Relaxed surfaces of GeSi7C8 (P63mc)

Miller indices refer to the conventional cell with roughly a = 6.1 Å, c = 10.0 Å. A slab's termination, or an adsorbate's site, needn't be the most stable one. Unless it was free, the lattice is the bulk crystal's, which may come from another functional.

A (11-20) slab (64 C, 8 Ge and 56 Si atoms), relaxed in r2SCAN+rVV10 with the first 64 atoms held:
128
Lattice="10.0471 0 0 0 10.6294 0 0 0 24.6834" pbc="T T F"
C 4.385 0.911 10.018
C 9.408 9.718 10.018
Si 2.514 0.892 10.051
C 1.873 2.658 10.063
Si 5.018 2.656 10.06
C 6.897 2.657 10.062
Si 10.042 2.659 10.065
Si 7.538 4.422 10.074
C 9.408 4.404 10.106
Si 2.514 6.207 10.074
C 4.385 6.226 10.106
C 1.873 7.972 10.062
Si 5.018 7.971 10.065
C 6.897 7.972 10.063
Si 10.042 7.974 10.06
Si 7.538 9.737 10.051
Ge 0.007 0 11.597
C 1.957 0 11.597
Ge 5.031 0 11.597
C 6.981 0 11.597
Si 7.538 1.785 11.597
C 9.408 1.822 11.597
Si 2.505 3.543 11.597
C 4.396 3.543 11.597
C 1.873 5.314 11.597
Si 5.018 5.318 11.597
C 6.897 5.315 11.597
Si 10.042 5.312 11.597
Si 7.529 7.086 11.597
C 9.42 7.086 11.597
Si 2.514 8.845 11.597
C 4.385 8.807 11.597
Si 2.514 0.892 13.142
C 1.873 2.658 13.13
Si 5.018 2.656 13.133
C 6.897 2.657 13.131
Si 10.042 2.659 13.128
Si 7.538 4.422 13.119
C 9.408 4.404 13.087
Si 2.514 6.207 13.119
C 4.385 6.226 13.087
C 1.873 7.972 13.131
Si 5.018 7.971 13.128
C 6.897 7.972 13.13
Si 10.042 7.974 13.133
Si 7.538 9.737 13.142
C 4.385 0.911 13.175
C 9.408 9.718 13.175
C 1.873 -0.001 14.665
Si 5.018 0.003 14.665
C 6.897 0.001 14.665
Si 7.529 1.772 14.665
C 9.42 1.772 14.665
Si 2.514 3.53 14.665
C 4.385 3.493 14.665
Ge 0.007 5.315 14.665
C 1.957 5.315 14.665
Ge 5.031 5.315 14.665
C 6.981 5.315 14.665
Si 7.538 7.099 14.665
C 9.408 7.137 14.665
Si 2.505 8.858 14.665
C 4.396 8.858 14.665
Si 10.042 10.626 14.665
C 1.84 2.633 6.943
C 6.857 2.646 6.941
C 9.344 4.357 6.926
C 4.32 6.272 6.926
C 1.833 7.983 6.941
C 6.864 7.996 6.943
C 4.323 0.872 7
C 9.347 9.758 7
Si 2.594 1.051 7.211
Si 5.121 2.445 7.156
Si 0.097 2.796 7.152
Si 7.626 4.224 7.186
Si 2.602 6.405 7.186
Si 5.12 7.833 7.152
Si 0.097 8.185 7.156
Si 7.618 9.578 7.211
Si 2.495 3.512 8.445
Si 7.519 7.117 8.445
C 6.871 0.024 8.507
Si 10.019 0.009 8.47
Si 7.511 1.784 8.457
C 9.394 1.766 8.5
C 4.363 3.488 8.472
C 1.936 5.296 8.495
Ge 5.014 5.308 8.453
C 6.959 5.334 8.495
Ge 10.037 5.321 8.453
C 9.387 7.141 8.472
Si 2.487 8.845 8.457
C 4.37 8.864 8.5
C 1.847 10.606 8.507
Si 4.995 10.62 8.47
C 4.365 0.901 16.213
C 1.847 2.63 16.221
Si 4.992 2.643 16.244
C 6.866 2.675 16.22
C 1.843 7.954 16.22
C 6.871 7.999 16.221
Si 10.016 7.987 16.244
C 9.388 9.729 16.213
Si 2.496 0.871 16.274
Si 10.025 2.657 16.258
Si 7.517 4.432 16.292
C 9.382 4.389 16.299
Si 2.493 6.197 16.292
C 4.359 6.24 16.299
Si 5.001 7.973 16.258
Si 7.52 9.758 16.274
Si 7.627 1.62 17.526
Si 2.588 3.724 17.505
Si 7.611 6.906 17.505
Si 2.604 9.01 17.526
Si 5.117 5.15 17.572
Si 0.093 5.479 17.572
Ge 0.095 0.154 17.662
C 9.346 1.832 17.75
C 4.321 3.569 17.684
C 9.345 7.061 17.684
C 4.323 8.798 17.75
Ge 5.118 10.475 17.662
C 1.934 0 17.828
C 6.958 0 17.828
C 1.833 5.306 17.78
C 6.857 5.323 17.78

A (10-10) slab (32 C, 4 Ge and 28 Si atoms), relaxed in r2SCAN+rVV10 with the first 25 atoms held:
64
Lattice="6.1369 0 0 0 10.0471 0 0 0 23.669" pbc="T T F"
Ge 3.068 0.007 10.493
C 0 1.873 10.493
C 3.068 1.957 10.493
Si 0 5.018 10.496
Ge 3.068 5.031 10.493
C 0 6.897 10.494
C 3.068 6.981 10.493
Si 0 10.042 10.49
Si 1.523 2.514 11.386
Si 4.614 2.514 11.386
C 1.49 4.385 11.404
C 4.647 4.385 11.404
Si 0 7.529 12.265
Si 3.068 7.538 12.278
C 0 9.42 12.265
C 3.068 9.408 12.315
Si 1.532 5.018 13.149
Si 4.605 5.018 13.149
C 1.535 1.873 13.151
C 4.602 1.873 13.151
C 1.534 6.897 13.15
C 4.603 6.897 13.15
Si 1.537 10.042 13.152
Si 4.6 10.042 13.152
C 0 4.385 13.986
C 0 9.345 7.016
Si 0 7.634 7.108
Si 3.068 7.629 7.124
C 3.068 9.342 7.061
Si 1.525 0.061 7.682
Si 4.612 0.061 7.682
C 1.53 6.773 7.692
C 4.607 6.773 7.692
C 1.531 1.891 7.86
C 4.606 1.891 7.86
Si 1.522 4.934 7.925
Si 4.615 4.934 7.925
Si 3.068 2.449 8.631
C 3.068 4.338 8.633
Si 0 2.44 8.653
C 0 4.347 8.724
Si 1.52 7.575 9.606
Si 4.617 7.575 9.606
C 1.485 9.422 9.551
C 4.652 9.422 9.551
Si 0 2.52 14.041
Si 3.068 2.548 14.011
C 3.068 4.404 14.045
C 1.571 9.371 14.896
C 4.566 9.371 14.896
Si 1.59 7.496 14.968
Si 4.547 7.496 14.968
Si 3.068 10.013 15.614
C 0 7.039 15.743
C 3.068 6.903 15.799
Si 3.068 5.087 15.942
Ge 0 9.819 15.915
C 0 1.782 15.96
C 3.068 1.763 15.951
Ge 0 5.119 16.009
Si 1.532 2.609 16.53
Si 4.605 2.609 16.53
C 1.583 4.316 16.644
C 4.554 4.316 16.644

A (21-30) slab (96 C, 12 Ge and 84 Si atoms), relaxed in r2SCAN+rVV10 with the first 72 atoms held:
192
Lattice="10.0471 0 0 0 16.2367 0 0 0 25.6657" pbc="T T F"
Si 2.505 10.438 10.642
C 4.396 10.438 10.642
Si 2.514 2.328 10.652
C 4.385 2.353 10.681
Si 7.538 0.576 10.99
C 9.408 0.563 11.025
Si 7.538 8.711 10.975
C 9.408 8.748 10.968
Ge 0.007 6.959 11.312
C 1.957 6.959 11.312
Ge 5.031 6.959 11.312
C 6.981 6.959 11.312
C 1.873 15.077 11.312
Si 5.018 15.075 11.31
C 6.897 15.077 11.311
Si 10.042 15.079 11.314
Si 2.514 5.206 11.649
Si 2.514 13.342 11.634
C 4.385 13.354 11.599
C 4.385 5.169 11.656
C 9.408 11.565 11.943
Si 7.529 3.479 11.982
C 9.42 3.479 11.982
Si 7.538 11.589 11.972
C 1.873 1.739 12.316
Si 5.018 1.743 12.316
C 6.897 1.74 12.316
Si 10.042 1.737 12.317
C 1.873 9.858 12.316
Si 5.018 9.857 12.319
C 6.897 9.858 12.317
Si 10.042 9.859 12.313
Si 2.505 0 12.651
C 4.396 0 12.651
Si 2.514 8.127 12.661
C 4.385 8.152 12.689
Si 7.538 6.374 12.998
C 9.408 6.362 13.034
Si 7.538 14.51 12.983
C 9.408 14.547 12.976
C 1.873 4.639 13.321
Si 5.018 4.637 13.318
C 6.897 4.639 13.32
Si 10.042 4.641 13.323
Ge 0.007 12.757 13.321
C 1.957 12.757 13.321
Ge 5.031 12.757 13.321
C 6.981 12.757 13.321
Si 2.514 2.904 13.643
C 4.385 2.916 13.608
Si 2.514 11.005 13.658
C 4.385 10.968 13.665
C 9.408 1.127 13.952
Si 7.538 1.151 13.98
Si 7.529 9.278 13.99
C 9.42 9.278 13.99
C 1.873 7.538 14.325
Si 5.018 7.542 14.324
C 6.897 7.539 14.325
Si 10.042 7.535 14.326
C 1.873 15.657 14.325
Si 5.018 15.656 14.328
C 6.897 15.657 14.326
Si 10.042 15.658 14.322
Si 2.505 5.799 14.66
C 4.396 5.799 14.66
Si 2.514 13.926 14.67
C 4.385 13.95 14.698
Si 7.538 4.072 14.992
C 9.408 4.109 14.985
Si 7.538 12.173 15.007
C 9.408 12.161 15.042
C 9.346 13.378 6.931
C 9.347 5.226 6.956
C 1.845 3.47 7.235
C 6.861 3.483 7.234
Si 7.636 5.073 7.168
C 1.957 11.561 7.195
C 6.949 11.563 7.189
Si 7.641 13.196 7.151
Ge 0.121 11.76 7.323
Si 0.113 3.721 7.408
Ge 5.115 11.411 7.364
C 4.32 1.772 7.55
Si 5.123 3.339 7.46
C 4.324 9.754 7.625
Si 2.599 1.977 7.798
Si 2.603 10.031 7.819
C 9.364 8.103 8.037
C 9.365 16.183 7.95
Si 0.066 6.439 8.133
C 6.811 6.436 8.133
Si 0.081 14.548 8.123
C 6.803 14.544 8.128
Si 7.656 16.18 8.125
Si 7.645 8.082 8.152
C 1.883 6.377 8.278
C 1.895 14.481 8.277
Si 5.012 6.324 8.438
Si 2.462 4.686 8.518
Si 2.477 12.791 8.519
Si 5.009 14.418 8.456
C 4.364 4.636 8.559
C 4.36 12.748 8.572
Si 7.536 2.909 8.868
C 9.399 2.945 8.902
Si 7.535 11.01 8.874
C 9.401 10.996 8.945
Ge 0.002 1.153 9.239
Ge 5.008 1.151 9.237
C 1.949 1.13 9.291
C 6.95 1.173 9.28
C 1.856 9.247 9.302
Si 4.997 9.267 9.252
C 6.865 9.295 9.285
Si 10.028 9.275 9.261
Si 2.471 7.492 9.561
C 4.358 7.555 9.572
Si 2.477 15.591 9.574
C 4.364 15.607 9.637
C 9.422 5.778 9.887
C 9.431 13.931 9.939
Si 7.577 5.777 9.977
Si 7.57 13.904 9.99
Si 5.024 4.048 10.319
Si 0.01 4.075 10.289
C 1.892 4.056 10.287
C 6.898 4.052 10.278
Si 0.009 12.192 10.282
C 1.892 12.171 10.283
Si 5.022 12.163 10.302
C 6.899 12.171 10.271
Ge 0.007 2.323 15.342
Si 0 10.44 15.336
Si 5.024 10.409 15.344
C 6.907 10.439 15.346
C 1.96 2.328 15.371
Ge 5.047 2.299 15.356
C 7.008 2.319 15.364
C 1.877 10.44 15.361
C 4.396 0.502 15.719
Si 2.551 0.574 15.654
Si 2.532 8.701 15.67
C 4.401 8.687 15.684
C 9.389 6.932 15.961
Si 7.52 6.987 16.031
C 9.391 15.082 15.996
Si 7.485 15.13 16.059
C 6.876 5.254 16.341
C 1.838 13.328 16.349
C 6.882 13.374 16.334
C 1.844 5.215 16.357
Si 5.005 5.24 16.388
Si 10.019 5.24 16.367
Si 5.005 13.354 16.389
Si 10.011 13.357 16.384
C 4.378 11.617 16.695
Si 2.512 3.504 16.781
C 4.372 3.541 16.771
Si 2.5 11.607 16.752
Si 7.51 9.885 17.114
C 9.379 9.955 17.077
Si 10.036 0.029 17.202
Si 7.491 1.68 17.159
C 9.372 1.702 17.196
C 7.048 8.143 17.356
Ge 9.911 8.137 17.351
C 6.9 16.227 17.361
Si 2.619 6.422 17.508
C 1.822 8.074 17.533
Si 2.624 14.526 17.496
C 1.788 16.171 17.503
Si 5.085 16.157 17.499
Ge 5.133 8.06 17.584
C 4.34 14.493 17.641
C 4.335 6.344 17.665
Si 7.609 4.406 17.798
Si 7.613 12.573 17.817
C 9.345 4.621 17.956
C 9.348 12.806 18.002
Si 5.131 2.703 18.227
Si 0.099 3.061 18.179
Si 5.126 10.865 18.215
Si 0.101 11.237 18.152
C 1.833 2.91 18.404
C 6.866 2.923 18.404
C 1.832 11.056 18.4
C 6.868 11.076 18.396
Si 2.603 1.314 18.455
Si 2.601 9.462 18.485
C 4.319 1.177 18.625
C 4.314 9.382 18.735

A (10-11) slab (48 C, 6 Ge and 42 Si atoms), relaxed in r2SCAN+rVV10 with the first 42 atoms held:
96
Lattice="6.1369 0 0 3.0685 11.3662 0 0 0 27.994" pbc="T T F"
C 3.068 2.243 11.212
Si 3.068 5.826 11.161
Si 6.137 5.828 11.177
C 6.137 2.229 11.262
C 1.535 4.854 11.648
C 4.602 4.854 11.648
C 3.068 10.537 11.648
C 6.137 10.611 11.688
C 3.068 7.498 12.045
C 6.137 7.465 12.085
Si 4.591 10.686 12.737
Si 7.683 10.686 12.737
Si 6.137 1.949 13.122
Ge 3.068 1.962 13.125
Si 4.605 7.633 13.12
Si 7.668 7.633 13.12
Si 1.523 4.595 13.508
Si 4.614 4.595 13.508
C 1.49 0.965 13.628
C 4.647 0.965 13.628
C 6.137 3.611 13.998
C 3.068 3.685 14.037
C 4.603 9.294 13.998
C 7.671 9.294 13.998
C 4.647 6.257 14.367
C 7.627 6.257 14.367
Si 6.137 9.439 15.076
Si 3.068 9.453 15.069
Si 1.532 0.709 15.467
Si 4.605 0.709 15.467
Ge 3.068 6.402 15.474
Si 6.137 6.393 15.465
Si 3.068 3.343 15.875
Si 6.137 3.341 15.859
C 3.068 11.124 15.91
C 6.137 11.11 15.96
C 1.534 2.369 16.346
C 4.603 2.369 16.346
C 6.137 8.052 16.346
C 3.068 8.126 16.386
C 6.137 5.013 16.743
C 3.068 4.979 16.783
C 3.068 0.812 7.285
C 6.137 0.854 7.284
C 3.068 10.84 7.438
C 6.137 10.803 7.465
Ge 6.137 4.519 7.894
Si 1.542 1.598 8.007
Si 4.595 1.598 8.007
Si 4.586 10.273 8.34
Si 7.688 10.273 8.34
Si 3.068 4.257 8.669
C 1.533 3.352 8.752
C 4.604 3.352 8.752
Si 4.605 7.006 8.855
Si 7.669 7.006 8.855
C 3.068 6.01 9.233
C 6.137 6.125 9.287
C 1.532 0.414 9.465
C 4.605 0.414 9.465
C 4.543 8.762 9.517
C 7.731 8.762 9.517
Si 3.068 0.578 10.438
Si 6.137 0.563 10.448
Si 1.52 3.18 10.727
Si 4.616 3.18 10.727
Si 3.068 8.901 10.712
Ge 6.137 8.904 10.713
Si 4.615 8.23 17.46
Si 7.659 8.23 17.46
Si 1.525 5.152 17.812
Si 4.612 5.152 17.812
Ge 3.068 10.825 17.872
Si 6.137 10.815 17.854
Si 1.544 2.162 18.26
Si 4.592 2.162 18.26
C 4.656 9.836 18.386
C 7.618 9.836 18.386
C 3.068 1.19 18.724
C 4.601 6.785 18.675
C 7.673 6.785 18.675
C 6.137 1.271 18.78
C 1.561 3.824 19.145
C 4.576 3.824 19.145
Si 6.137 6.964 19.733
Si 3.068 6.971 19.754
Si 3.068 4.431 20.025
Ge 6.137 4.316 20.351
Si 4.583 9.475 20.375
Si 7.691 9.475 20.375
Si 3.068 0.502 20.451
Si 6.137 0.549 20.494
C 3.068 8.513 20.62
C 6.137 8.529 20.558
C 4.601 11.222 21.005
C 7.672 11.222 21.005

A (20-21) slab (64 C, 8 Ge and 56 Si atoms), relaxed in r2SCAN+rVV10 with the first 49 atoms held:
128
Lattice="6.1369 0 0 3.0685 20.7852 0 0 0 25.6781" pbc="T T F"
C 6.137 8.63 10.639
C 1.535 5.988 10.804
C 4.602 5.988 10.804
C 3.068 16.38 10.805
C 6.137 16.462 10.826
C 3.068 3.346 10.969
C 6.137 3.344 11.021
C 4.559 13.719 11.043
C 7.715 13.719 11.043
Si 1.532 9.028 11.61
Si 4.605 9.028 11.61
Si 3.068 19.422 11.605
Ge 6.137 19.433 11.612
C 3.068 0.533 12.11
C 6.137 0.452 12.088
C 4.603 10.844 12.089
C 7.671 10.844 12.089
Si 1.523 6.156 12.674
Si 4.614 6.156 12.674
Si 3.068 16.538 12.678
Si 6.137 16.544 12.694
Ge 3.068 3.504 12.896
Si 6.137 3.492 12.896
Si 4.6 13.885 12.891
Si 7.674 13.885 12.891
Si 1.523 0.843 13.115
Si 4.614 0.843 13.115
C 1.49 7.97 13.135
C 4.647 7.97 13.135
Si 3.068 11.241 13.096
Si 6.137 11.229 13.107
C 6.137 18.343 13.208
C 3.068 18.367 13.162
C 6.137 5.308 13.374
C 3.068 5.39 13.395
C 4.602 15.701 13.373
C 7.672 15.701 13.373
C 3.068 13.059 13.538
C 1.49 2.647 13.612
C 4.647 2.647 13.612
C 6.137 13.057 13.59
Si 6.137 8.35 14.174
Ge 3.068 8.361 14.181
Si 4.605 18.741 14.179
Si 7.668 18.741 14.179
C 3.068 10.246 14.679
C 6.137 10.165 14.657
C 4.603 20.557 14.658
C 7.671 20.557 14.658
Ge 6.137 4.739 7.235
C 3.069 1.032 7.473
C 6.136 1.074 7.466
Si 1.519 7.518 7.772
Si 4.617 7.518 7.772
C 3.063 20.562 7.937
Si 1.544 1.982 8.004
Si 4.592 1.982 8.007
Si 3.068 4.716 8.006
C 6.143 20.532 7.968
C 3.068 6.543 8.119
C 1.589 9.208 8.058
C 4.547 9.207 8.058
C 6.137 6.589 8.166
C 1.543 3.843 8.325
C 4.594 3.845 8.322
Si 3.068 9.791 8.927
Ge 6.137 9.821 8.871
Si 4.588 20.236 8.95
Si 7.687 20.226 8.977
C 3.068 11.515 9.535
C 6.136 11.599 9.632
C 1.532 1.163 9.691
C 4.605 1.171 9.69
Si 7.66 17.195 9.999
Si 6.137 6.838 10.1
Ge 6.151 14.468 10.08
Si 3.068 6.854 10.152
Si 1.522 4.151 10.295
Si 4.615 4.151 10.293
Si 4.605 17.246 10.425
C 4.546 19.049 10.444
Si 4.547 11.916 10.476
Si 7.726 11.914 10.476
Si 3.07 14.537 10.546
C 7.725 19.044 10.458
Si 6.136 1.543 10.613
Si 3.07 1.556 10.599
C 3.068 8.659 10.597
Si 3.069 5.388 15.309
Si 6.137 5.378 15.286
Si 4.612 15.936 15.284
Si 7.66 15.94 15.289
Ge 3.068 13.207 15.506
Si 6.137 13.192 15.491
Si 3.069 0.205 15.649
Si 6.137 0.176 15.644
Si 1.553 2.811 15.626
Si 4.584 2.811 15.627
C 6.137 7.238 15.706
Si 4.617 10.58 15.685
Si 7.657 10.58 15.686
C 3.068 7.21 15.791
C 4.633 17.754 15.766
C 7.64 17.756 15.766
C 1.533 4.64 15.906
C 4.603 4.639 15.906
C 6.137 1.911 16.02
C 6.137 15.085 15.954
C 3.067 15.178 15.99
C 3.068 1.914 16.095
C 4.654 12.35 16.242
C 7.619 12.35 16.242
Si 6.136 18.545 16.521
Si 1.521 7.566 16.648
Si 4.616 7.567 16.647
Ge 3.069 18.49 16.862
C 1.529 9.309 17.324
C 4.608 9.309 17.324
Si 6.137 14.825 17.795
Si 3.068 14.87 17.822
Si 3.068 9.98 18.09
Si 6.137 9.981 18.112
Si 4.611 12.488 18.234
Si 7.662 12.487 18.235
C 4.602 14.318 18.484
C 7.671 14.317 18.485
C 3.068 11.606 18.639
C 6.137 11.598 18.686

A (10-12) slab (48 C, 6 Ge and 42 Si atoms), relaxed in r2SCAN+rVV10 with the first 36 atoms held:
96
Lattice="6.1369 0 0 0 14.6263 0 0 0 24.6951" pbc="T T F"
Si 0 6.047 10.443
Si 3.068 6.063 10.441
C 0 1.321 10.601
C 3.068 1.276 10.628
Si 1.546 12.728 11.054
Si 4.591 12.728 11.054
C 0 4.326 11.201
C 3.068 11.638 11.202
C 3.068 4.384 11.262
C 0 11.697 11.262
Si 1.537 1.103 11.663
Si 4.6 1.103 11.663
Si 1.537 8.419 11.66
Si 4.6 8.419 11.66
C 0 7.346 11.818
C 3.068 7.376 11.775
Si 1.523 4.118 12.28
Si 4.614 4.118 12.28
C 1.578 14.027 12.401
C 4.559 14.027 12.401
Si 0 10.782 12.893
Si 3.068 10.786 12.877
C 1.535 2.394 13.027
C 4.602 2.394 13.027
C 1.535 9.708 13.026
C 4.602 9.708 13.026
Si 0 6.484 13.489
Ge 3.068 6.495 13.496
Ge 0 13.808 13.496
Si 3.068 13.802 13.485
C 1.49 5.389 13.652
C 4.647 5.389 13.652
Si 0 2.201 14.092
Si 3.068 2.185 14.094
C 0 12.04 14.278
C 3.068 12.085 14.252
C 0 6.026 7.275
C 3.068 5.99 7.277
C 0 0.925 7.558
C 3.068 0.954 7.579
Si 1.525 1.813 7.634
Si 4.612 1.813 7.634
C 3.068 7.342 7.59
C 0 7.373 7.603
Si 1.525 5.205 7.937
Si 4.612 5.205 7.937
C 0 11.299 8.007
C 3.068 11.252 8.134
Si 1.539 12.13 8.221
Si 4.598 12.13 8.221
Si 1.543 7.863 8.526
Si 4.594 7.863 8.526
C 1.486 3.404 8.569
C 4.651 3.404 8.569
Si 0 0.018 9.175
Si 3.068 0.016 9.18
C 1.534 13.597 9.341
C 4.603 13.597 9.341
C 1.533 6.239 9.489
C 4.604 6.239 9.489
Ge 0 10.338 9.723
Si 3.068 10.322 9.735
Si 0 3.1 9.766
Ge 3.068 3.109 9.78
C 1.577 9.206 9.885
C 4.56 9.206 9.885
Si 1.524 8.878 14.736
Si 4.613 8.878 14.736
C 3.068 0.442 14.898
C 0 7.814 14.872
C 3.068 7.874 14.933
C 0 0.494 14.956
Si 1.544 11.868 15.311
Si 4.593 11.868 15.311
Si 1.535 4.589 15.384
Si 4.602 4.589 15.384
C 3.068 3.527 15.481
C 0 3.557 15.45
Si 1.544 0.238 16.044
Si 4.593 0.238 16.044
C 1.515 10.148 16.09
C 4.622 10.148 16.09
Si 0 6.677 16.333
Si 3.068 6.769 16.421
C 1.542 5.904 16.687
C 4.595 5.904 16.687
C 1.533 13.114 16.74
C 4.604 13.114 16.74
Si 3.068 2.367 16.918
Ge 0 2.414 17.006
Si 0 10.573 16.986
C 1.58 1.55 17.325
C 4.557 1.55 17.325
Ge 3.068 9.903 17.435
Si 3.068 12.448 17.45
Si 0 12.756 17.951

A (21-30) slab (96 C, 12 Ge and 84 Si atoms), relaxed in r2SCAN+rVV10 with the first 73 atoms held:
192
Lattice="10.0471 0 0 0 16.2367 0 0 0 26.6193" pbc="T T F"
C 9.408 0.563 11.025
Ge 0.007 6.959 11.312
C 1.957 6.959 11.312
Ge 5.031 6.959 11.312
C 6.981 6.959 11.312
C 1.873 15.077 11.312
Si 5.018 15.075 11.31
C 6.897 15.077 11.311
Si 10.042 15.079 11.314
Si 2.514 5.206 11.649
Si 2.514 13.342 11.634
C 4.385 13.354 11.599
C 4.385 5.169 11.656
C 9.408 11.565 11.943
Si 7.529 3.479 11.982
C 9.42 3.479 11.982
Si 7.538 11.589 11.972
C 1.873 1.739 12.316
Si 5.018 1.743 12.316
C 6.897 1.74 12.316
Si 10.042 1.737 12.317
C 1.873 9.858 12.316
Si 5.018 9.857 12.319
C 6.897 9.858 12.317
Si 10.042 9.859 12.313
Si 2.505 0 12.651
C 4.396 0 12.651
Si 2.514 8.127 12.661
C 4.385 8.152 12.689
Si 7.538 6.374 12.998
C 9.408 6.362 13.034
Si 7.538 14.51 12.983
C 9.408 14.547 12.976
C 1.873 4.639 13.321
Si 5.018 4.637 13.318
C 6.897 4.639 13.32
Si 10.042 4.641 13.323
Ge 0.007 12.757 13.321
C 1.957 12.757 13.321
Ge 5.031 12.757 13.321
C 6.981 12.757 13.321
Si 2.514 2.904 13.643
C 4.385 2.916 13.608
Si 2.514 11.005 13.658
C 4.385 10.968 13.665
C 9.408 1.127 13.952
Si 7.538 1.151 13.98
Si 7.529 9.278 13.99
C 9.42 9.278 13.99
C 1.873 7.538 14.325
Si 5.018 7.542 14.324
C 6.897 7.539 14.325
Si 10.042 7.535 14.326
C 1.873 15.657 14.325
Si 5.018 15.656 14.328
C 6.897 15.657 14.326
Si 10.042 15.658 14.322
Si 2.505 5.799 14.66
C 4.396 5.799 14.66
Si 2.514 13.926 14.67
C 4.385 13.95 14.698
Si 7.538 4.072 14.992
C 9.408 4.109 14.985
Si 7.538 12.173 15.007
C 9.408 12.161 15.042
Ge 0.007 2.32 15.329
C 1.957 2.32 15.329
Ge 5.031 2.32 15.329
C 6.981 2.32 15.329
C 1.873 10.438 15.33
Si 5.018 10.436 15.327
C 6.897 10.438 15.329
Si 10.042 10.44 15.332
C 9.34 13.383 6.922
Si 7.636 13.195 7.15
C 1.952 11.565 7.183
C 6.947 11.561 7.179
Ge 0.117 11.767 7.309
Ge 5.114 11.406 7.358
C 4.32 9.754 7.615
Si 2.604 10.041 7.807
C 9.349 8.092 8.016
C 9.34 16.172 7.976
Si 0.073 14.542 8.127
C 6.798 14.535 8.133
Si 7.633 16.18 8.098
Si 7.617 7.971 8.221
C 1.838 6.351 8.257
C 6.861 6.365 8.253
C 1.886 14.472 8.282
Si 0.098 6.564 8.434
Si 5.121 6.229 8.49
Si 2.475 12.785 8.516
Si 5.001 14.399 8.45
C 4.356 12.73 8.578
C 4.326 4.653 8.68
Si 2.591 4.853 8.836
Si 7.532 11.003 8.864
C 9.398 10.999 8.932
C 9.356 2.929 9.005
Ge 0.1 1.211 9.114
C 6.82 1.214 9.146
Si 7.639 2.862 9.155
Si 5.006 9.246 9.236
Si 10.021 9.286 9.245
C 2.025 1.126 9.33
Ge 4.835 1.182 9.267
C 1.846 9.249 9.285
C 6.875 9.293 9.269
Si 2.495 7.513 9.547
C 4.361 7.541 9.53
Si 2.468 15.605 9.564
C 4.352 15.588 9.625
C 9.387 5.739 9.891
Si 7.522 5.786 9.888
C 9.428 13.927 9.937
Si 7.567 13.901 9.985
C 1.848 4.03 10.302
Si 4.992 4.045 10.282
Si 10.023 4.041 10.262
C 6.863 4.07 10.294
Si 5.019 12.146 10.303
Si 0.006 12.19 10.28
C 1.889 12.169 10.281
C 6.897 12.166 10.27
Si 2.501 2.305 10.628
Si 2.498 10.439 10.641
C 4.394 10.409 10.632
C 4.362 2.359 10.696
Si 7.548 0.583 10.981
Si 7.541 8.717 10.976
C 9.412 8.763 10.958
C 4.39 8.702 15.642
C 4.398 0.511 15.704
Si 2.554 0.564 15.654
Si 2.517 8.699 15.659
Si 7.53 6.955 15.998
C 9.41 6.961 15.983
Si 7.49 15.121 16.048
C 9.387 15.069 15.982
Si 10.045 5.251 16.324
C 1.836 13.326 16.345
C 6.879 13.37 16.336
C 1.875 5.232 16.366
Si 5.031 5.208 16.357
C 6.913 5.227 16.356
Si 5.002 13.357 16.387
Si 10.01 13.351 16.381
Si 2.55 3.505 16.676
Si 2.491 11.601 16.733
C 4.374 11.618 16.687
C 4.398 3.504 16.76
Si 7.466 1.715 17.103
C 9.369 1.706 17.117
Si 7.519 9.913 17.084
C 9.389 9.94 17.053
Si 9.992 0.011 17.211
C 6.916 0.004 17.332
C 1.939 8.116 17.388
Ge 5.02 8.127 17.435
C 6.962 8.153 17.375
Ge 10.043 8.164 17.43
Si 2.62 14.527 17.486
C 1.766 16.173 17.478
Si 5.09 16.173 17.479
C 4.338 14.507 17.628
C 4.372 6.338 17.762
Si 2.508 6.38 17.788
Si 7.617 12.574 17.817
C 9.351 12.795 18.001
Si 7.487 4.597 18.118
C 9.382 4.659 18.069
Si 0.099 11.217 18.142
Si 10.009 2.967 18.242
Si 5.124 10.867 18.207
C 6.908 2.906 18.349
C 1.835 11.055 18.388
C 6.869 11.07 18.384
Si 2.613 1.206 18.525
C 1.777 2.85 18.505
Si 5.089 2.835 18.515
Si 2.609 9.461 18.454
C 4.324 1.178 18.585
C 4.325 9.38 18.736
Si 7.626 7.294 18.86
C 9.342 7.51 19.105
Si 5.136 5.55 19.249
Si 0.095 5.944 19.183
C 1.832 5.793 19.417
C 6.868 5.8 19.414
Si 2.608 4.206 19.475
C 4.319 4.046 19.694
